Relaxed point defects in LiInI4O12 (P-1)

Each is one defect in a periodic cell, named by the atoms that it adds and removes. Nearby atoms may have rearranged, and its site needn't be the most stable one. Unless it was free, the lattice is the bulk crystal's, which may come from another functional.

In in place of one O atom (I16In5Li4O47, charge -2, atomic moments summing to 0.7 μB), loosely relaxed in r2SCAN+rVV10:
72
Lattice="-0.0179 -5.7777 8.562 0.1756 7.1467 8.445 -9.5616 6.4289 -0.0092" pbc="T T T"
O -3.45 3.426 1.7
O -8.177 6.076 1.653
I -7.199 4.662 2.199
I -4.778 1.472 2.779
I -9.349 7.97 2.923
O -5.48 6.268 3.283
O -0.781 0.092 3.461
O -5.899 2.665 3.56
O -0.871 2.773 3.687
O -3.65 4.278 4.941
O -8.192 4.453 4.942
O -3.856 0.768 5.14
O -8.424 7.143 5.209
I -9.41 5.636 5.548
I -4.687 5.589 5.616
I -2.321 2.399 6.108
I -6.817 8.873 6.069
I -7.06 2.331 6.263
O -1.427 0.924 6.645
O -1.153 3.72 6.642
O -5.925 7.472 6.806
O -1.241 -2.758 6.873
O -5.982 3.695 6.896
O -6.067 1.017 6.98
O -3.995 5.553 7.334
O -4.088 -0.761 7.411
O -8.808 5.585 7.369
O -8.756 11.933 7.395
O -7.972 9.014 7.488
O -8.27 2.396 7.616
O -3.34 2.457 7.64
Li -4.391 7.259 8.334
In -0.058 3.874 8.541
In -4.634 -2.499 8.576
Li -5.164 0.591 8.63
Li -1.937 0.811 8.618
In -9.491 3.882 8.56
In -4.644 3.946 8.619
Li -0.049 7.009 8.579
In -8.387 7.299 8.83
O -0.538 1.972 9.047
O -6.052 -1.039 9.345
O -6.02 5.437 9.296
O -1.211 -1.07 9.402
O -1.149 5.503 9.408
O -5.347 8.735 9.528
O -0.557 -4.211 9.793
O -5.292 2.234 9.774
O -3.369 6.875 9.887
O -8.056 10.453 10.027
O -3.13 0.405 10.234
O -8.198 4.07 10.262
O -3.33 4.161 10.314
I -2.323 5.647 10.834
I -7.024 5.457 10.887
I -2.173 -0.976 10.992
I -4.548 2.02 11.482
O -5.547 7.104 11.741
O -0.773 0.132 11.777
I -0.837 2.48 11.887
O -1.059 4.481 12.016
O -5.66 3.13 12.378
O -3.456 5.182 13.441
O -8.129 4.967 13.524
O -3.625 1.214 13.68
O -8.078 7.634 13.763
I -4.584 6.408 14.113
I -9.215 6.284 14.152
I -2.139 2.994 14.759
O -5.696 4.406 15.242
O -1.147 1.652 15.432
O -3.286 3.037 16.201

In in place of one Li atom (I16In5Li3O48, charge +2), loosely relaxed in r2SCAN+rVV10:
72
Lattice="-0.0179 -5.7777 8.562 0.1756 7.1467 8.445 -9.5616 6.4289 -0.0092" pbc="T T T"
O -5.988 4.782 0.888
O -3.412 3.443 1.621
O -8.15 6.2 1.587
I -7.17 4.792 2.258
I -4.876 1.552 2.93
I 0.032 1.594 3.01
O -0.948 0.085 3.337
O -5.74 6.5 3.335
O -6.008 2.785 3.624
O -1.088 2.811 3.692
O -3.536 4.352 4.841
O -8.397 4.365 4.85
O -8.564 7.101 5.071
O -3.767 0.597 5.156
I -9.502 5.595 5.566
I -4.622 5.598 5.566
I -6.996 8.713 6.232
I -7.127 2.26 6.273
I -2.318 2.274 6.254
O -1.272 3.689 6.835
O -1.311 -2.813 6.923
O -6.149 0.913 6.931
O -1.284 0.957 6.906
O -6.162 3.665 6.913
O -5.981 7.375 6.86
O -8.752 11.905 7.225
O -8.818 5.549 7.288
O -3.984 5.516 7.307
O -4.088 -0.94 7.364
O -3.528 2.318 7.617
O -8.2 8.722 7.602
O -8.394 2.284 7.662
In 0.104 3.796 8.438
In 0.173 7.147 8.443
In -4.608 10.361 8.439
Li -4.725 0.684 8.521
Li 0.077 0.684 8.503
In -4.703 3.899 8.498
Li -4.682 7.114 8.475
In -9.511 4.002 8.556
O -1.015 5.514 9.333
O -1.207 -0.923 9.393
O -5.878 5.481 9.379
O -5.319 8.738 9.631
O -5.423 2.283 9.689
O -0.59 2.25 9.706
O -0.657 -4.106 9.769
O -3.426 0.424 10.134
O -3.246 4.133 10.083
O -8.123 6.841 10.087
O -3.259 6.884 10.066
O -8.097 10.612 10.073
O -8.134 4.108 10.159
I -7.09 5.524 10.741
I -2.28 5.538 10.723
I -2.412 -0.913 10.763
I -4.785 2.201 11.429
I 0.094 2.205 11.429
O -5.644 7.206 11.841
O -0.842 0.697 11.922
O -1.012 3.433 12.145
O -5.87 3.447 12.155
O -8.319 4.988 13.302
O -3.399 5.017 13.368
O -3.666 1.299 13.661
O -8.461 7.713 13.658
I -9.44 6.204 13.983
I -4.531 6.249 14.065
I -2.238 3.007 14.738
O -1.259 1.599 15.408
O -5.995 4.357 15.372
O -3.42 3.015 16.108

In in place of one Li atom (I16In5Li3O48, charge +1, atomic moments summing to 0.8 μB), loosely relaxed in r2SCAN+rVV10:
72
Lattice="-0.0179 -5.7777 8.562 0.1756 7.1467 8.445 -9.5616 6.4289 -0.0092" pbc="T T T"
O -6.003 4.782 0.88
O -3.403 3.447 1.612
O -8.164 6.177 1.639
I -7.157 4.774 2.287
I -4.838 1.526 2.912
I 0.003 1.616 3.029
O -5.724 6.495 3.335
O -0.973 0.117 3.394
O -5.948 2.785 3.593
O -1.103 2.831 3.748
O -8.38 4.368 4.848
O -3.523 4.362 4.834
O -8.536 7.097 5.107
O -3.776 0.604 5.166
I -9.486 5.593 5.573
I -4.623 5.592 5.564
I -7.099 2.278 6.224
I -7.006 8.709 6.242
I -2.319 2.269 6.264
O -1.264 3.676 6.838
O -1.317 -2.79 6.896
O -1.289 0.943 6.906
O -6.082 3.673 6.857
O -5.989 7.374 6.87
O -6.156 0.922 6.954
O -8.707 11.875 7.181
O -8.811 5.539 7.3
O -3.975 5.516 7.302
O -4.108 -0.924 7.377
O -3.513 2.312 7.645
O -8.213 8.727 7.612
O -8.382 2.266 7.687
In 0.173 7.148 8.443
In -4.608 10.362 8.438
Li -4.725 0.697 8.526
Li 0.077 0.684 8.502
In 0.104 3.833 8.457
In -4.704 3.899 8.497
In -9.51 3.965 8.538
Li -4.682 7.101 8.47
O -1.025 5.532 9.307
O -1.193 -0.929 9.383
O -5.894 5.487 9.351
O -5.3 8.722 9.618
O -5.432 2.283 9.694
O -0.596 2.26 9.696
O -0.702 -4.076 9.815
O -3.252 6.876 10.042
O -3.418 0.424 10.124
O -3.325 4.126 10.138
O -8.119 6.855 10.088
O -8.092 10.589 10.1
O -8.142 4.122 10.158
I -7.088 5.53 10.731
I -2.4 -0.911 10.752
I -2.307 5.521 10.77
I -4.784 2.207 11.431
I 0.079 2.205 11.423
O -5.633 7.198 11.829
O -0.871 0.701 11.889
O -1.029 3.429 12.147
O -5.884 3.437 12.161
O -8.304 4.967 13.249
O -3.459 5.018 13.399
O -8.435 7.68 13.602
O -3.683 1.304 13.66
I -9.411 6.182 13.967
I -4.57 6.275 14.083
I -2.252 3.027 14.709
O -1.245 1.623 15.355
O -6.005 4.353 15.381
O -3.406 3.017 16.115

In in place of one I atom (I15In5Li4O48, charge -4), loosely relaxed in r2SCAN+rVV10:
72
Lattice="-0.0179 -5.7777 8.562 0.1756 7.1467 8.445 -9.5616 6.4289 -0.0092" pbc="T T T"
O -8.19 6.203 1.254
O -3.297 3.418 1.653
I -7.232 4.913 2.1
I -9.458 7.992 2.797
O -0.828 -0.043 3.323
O -5.872 3.466 3.302
O -5.745 6.605 3.362
O -1.042 2.67 3.678
O -3.385 4.483 4.814
O -8.341 4.382 4.978
O -3.809 0.537 5.173
O -8.484 7.094 5.228
I -4.577 5.636 5.537
I -9.481 5.618 5.631
I -2.374 2.242 6.217
I -7.095 2.342 6.257
I -7.038 8.672 6.281
O -5.968 3.713 6.745
O -1.246 3.61 6.766
O -1.198 -2.789 6.887
O -1.366 0.913 6.871
O -6.108 1.003 6.906
O -6.05 7.289 6.873
O -8.734 11.862 7.219
O -3.938 5.561 7.257
O -4.006 -0.955 7.397
O -8.857 5.566 7.393
O -3.529 2.382 7.629
O -8.248 2.455 7.646
O -8.257 8.705 7.632
Li -4.545 0.66 8.484
In 0.045 3.861 8.472
Li -0.018 7.059 8.485
In -4.675 -2.533 8.569
In -9.484 3.931 8.631
In -4.79 4.024 8.559
Li -5.064 6.979 8.656
Li -9.306 7.056 8.733
O -6.012 5.424 9.34
O -5.936 -0.932 9.402
O -1.218 -0.893 9.357
O -1.07 5.457 9.35
O -5.413 8.775 9.503
O -0.739 -4.232 9.698
O -5.361 2.245 9.672
O -0.572 2.226 9.661
O -3.248 6.862 10.05
O -8.001 10.585 9.962
O -3.301 4.11 10.127
O -3.39 0.4 10.286
O -8.497 3.929 10.458
O -8.324 7.009 10.497
I -2.279 5.545 10.749
I -2.322 -0.959 10.812
In -7.064 5.409 11.105
I -4.789 2.28 11.423
I -9.355 8.541 11.358
I -5.311 8.771 11.412
O -0.986 3.427 12.026
O -0.902 0.778 12.052
O -5.972 3.498 12.077
O -5.417 6.363 12.155
O -8.169 5.119 13.244
O -3.438 4.9 13.446
O -3.724 1.403 13.649
O -8.359 7.757 13.71
I -4.622 6.187 13.993
I -9.352 6.271 14.033
I -2.12 3.022 14.685
O -1.14 1.619 15.31
O -5.996 4.243 15.46
O -3.299 3.058 16.065

In in place of one I atom (I15In5Li4O48, charge -2), loosely relaxed in r2SCAN+rVV10:
72
Lattice="-0.0179 -5.7777 8.562 0.1756 7.1467 8.445 -9.5616 6.4289 -0.0092" pbc="T T T"
O -5.962 4.736 0.866
O -3.386 3.424 1.588
O -8.137 6.162 1.617
I -7.16 4.787 2.253
I -0.054 1.522 2.826
I -4.782 1.504 2.891
O -0.99 0.029 3.337
O -5.622 6.308 3.309
O -1.255 2.725 3.443
O -5.802 2.853 3.529
O -8.432 4.502 4.812
O -3.506 4.355 4.982
O -3.755 0.616 5.168
O -8.591 7.183 5.159
I 0.02 -0.75 5.608
I -4.674 5.549 5.679
I -7.142 2.294 6.093
I -7.113 8.761 6.244
I -2.288 2.397 6.271
O -1.136 3.788 6.65
O -1.219 -2.854 6.792
O -6.132 0.937 6.775
O -5.96 3.674 6.837
O -6.106 7.393 6.827
O -1.267 1.061 6.94
O -8.855 5.562 7.322
O -4.155 -0.912 7.366
O -4.07 5.593 7.415
O -8.645 11.936 7.368
O -8.225 2.342 7.594
O -3.391 2.518 7.705
O -8.24 8.743 7.677
Li -9.116 0.665 8.441
In -9.454 3.858 8.469
In 0.105 3.98 8.451
Li -4.97 0.573 8.564
In -4.873 3.914 8.595
Li -5.243 6.914 8.615
Li -9.402 7.168 8.565
O -1.149 -1.025 9.392
O -6.146 5.401 9.395
O -1.24 5.381 9.387
O -0.619 -4.263 9.618
O -5.291 8.698 9.603
O -0.556 2.29 9.73
O -5.428 2.173 9.752
O -3.34 0.379 10.1
O -8.063 10.565 10.122
O -3.408 6.795 10.163
O -8.261 3.995 10.25
O -3.498 4.078 10.275
O -8.236 6.744 10.331
I -2.35 -0.971 10.756
I -2.379 5.456 10.789
I -7.257 5.374 11.005
I -4.738 2.071 11.476
I -9.424 8.68 11.462
O -5.653 7.276 11.896
O -0.853 0.824 12.13
O -0.978 3.517 12.139
O -5.89 3.204 12.277
O -8.342 5.157 12.713
O -3.529 5.052 13.375
O -8.278 8.248 13.626
O -3.766 1.282 13.708
In -9.289 6.442 14.028
I -4.611 6.331 14.063
I -2.171 2.93 14.664
O -1.177 1.519 15.197
O -6.008 4.336 15.364
O -3.294 3.043 16.091
In -4.596 4.527 16.951

In in place of one I atom (I15In5Li4O48, charge -3, atomic moments summing to 0.8 μB), loosely relaxed in r2SCAN+rVV10:
72
Lattice="-0.0179 -5.7777 8.562 0.1756 7.1467 8.445 -9.5616 6.4289 -0.0092" pbc="T T T"
O -8.149 6.158 1.427
O -3.345 3.459 1.679
I -7.19 4.815 2.122
I -9.507 8.032 2.811
O -0.873 0.011 3.341
O -5.812 6.612 3.343
O -6.268 2.476 3.548
O -1.103 2.738 3.633
O -3.565 4.438 4.778
O -8.29 4.47 4.898
O -3.831 0.612 5.18
O -8.489 7.16 5.218
I -4.646 5.665 5.548
I -9.447 5.655 5.613
I -2.378 2.296 6.212
I -7.047 8.741 6.239
I -7.077 2.318 6.292
O -1.129 -2.776 6.8
O -5.966 3.707 6.781
O -1.275 3.684 6.763
O -6.075 7.346 6.828
O -6.08 0.98 6.948
O -1.358 0.973 6.855
O -8.739 11.891 7.23
O -3.97 5.595 7.256
O -3.941 -0.893 7.423
O -8.816 5.566 7.371
O -3.522 2.408 7.637
O -8.258 8.748 7.599
O -8.213 2.414 7.706
In -4.626 -2.535 8.534
Li -4.459 0.752 8.53
In 0.029 3.863 8.451
Li -5.213 6.944 8.507
Li 0.03 7.031 8.513
In -9.477 3.92 8.598
In -4.753 4.047 8.579
Li -9.245 7.071 8.732
O -5.899 -0.988 9.433
O -1.207 -0.9 9.362
O -5.927 5.463 9.417
O -1.043 5.477 9.369
O -5.33 8.78 9.37
O -0.732 -4.238 9.687
O -5.374 2.271 9.668
O -0.59 2.271 9.687
O -8.013 10.569 9.934
O -3.378 0.44 10.246
O -3.245 4.083 10.156
O -3.246 6.791 10.159
O -8.517 3.946 10.448
O -8.286 7.066 10.447
I -2.326 -0.922 10.806
I -2.202 5.485 10.806
In -7.129 5.419 11.087
I -5.039 8.337 11.203
I -4.82 2.275 11.423
I -9.326 8.553 11.357
O -0.855 0.744 11.988
O -0.962 3.398 12.103
O -5.952 3.55 12.068
O -5.71 6.602 12.308
O -8.206 5.09 13.26
O -3.461 5.038 13.391
O -3.737 1.387 13.625
O -8.344 7.747 13.689
I -9.356 6.285 14.038
I -4.59 6.268 14.123
I -2.075 3.04 14.625
O -1.117 1.642 15.266
O -5.981 4.303 15.424
O -3.232 3.118 16.022

In in place of one I atom (I15In5Li4O48, charge -1, atomic moments summing to 0.9 μB), loosely relaxed in r2SCAN+rVV10:
72
Lattice="-0.0179 -5.7777 8.562 0.1756 7.1467 8.445 -9.5616 6.4289 -0.0092" pbc="T T T"
O -5.966 4.713 0.886
O -3.383 3.379 1.646
O -8.156 6.136 1.603
I -7.18 4.769 2.254
I 0.004 1.499 2.829
I -4.839 1.44 2.91
O -0.973 0.037 3.344
O -5.742 6.406 3.336
O -1.111 2.754 3.508
O -5.87 2.773 3.559
O -8.432 4.488 4.814
O -3.539 4.368 4.961
O -3.808 0.597 5.153
O -8.565 7.167 5.166
I 0.022 -0.757 5.604
I -4.703 5.561 5.672
I -7.149 2.318 6.126
I -2.259 2.409 6.201
I -7.106 8.725 6.29
O -1.079 3.784 6.547
O -1.268 -2.852 6.809
O -6.14 0.958 6.797
O -1.249 1.07 6.873
O -5.981 3.704 6.906
O -6.113 7.35 6.873
O -8.873 5.554 7.328
O -8.632 11.911 7.316
O -4.156 -0.922 7.387
O -4.065 5.596 7.405
O -8.249 2.353 7.61
O -3.301 2.554 7.677
O -8.245 8.726 7.708
Li -9.113 0.653 8.42
In 0.089 3.974 8.419
In -4.556 10.291 8.425
Li 0.079 0.74 8.547
In -9.497 3.854 8.467
Li -5.014 0.546 8.571
In -4.774 3.885 8.57
Li -5.089 6.955 8.591
O -1.17 -1.026 9.41
O -1.247 5.375 9.356
O -6.034 5.413 9.488
O -0.617 -4.25 9.641
O -5.307 8.673 9.611
O -5.419 2.179 9.712
O -0.581 2.29 9.742
O -8.097 10.559 10.115
O -3.382 0.347 10.165
O -8.219 4.033 10.212
O -3.397 6.783 10.17
O -3.473 4.065 10.281
O -8.22 6.782 10.261
I -2.364 -0.996 10.787
I -2.356 5.448 10.785
I -7.267 5.426 10.948
I -4.805 2.122 11.463
I -9.412 8.703 11.457
O -5.718 7.186 11.876
O -0.785 0.798 12.153
O -5.949 3.337 12.167
O -0.993 3.496 12.155
O -8.155 5.253 12.661
O -3.546 5.037 13.385
O -8.262 8.287 13.615
O -3.803 1.299 13.708
In -9.328 6.537 14.025
I -4.634 6.303 14.091
I -2.203 2.931 14.67
O -1.194 1.521 15.184
O -5.992 4.294 15.401
O -3.311 2.999 16.115
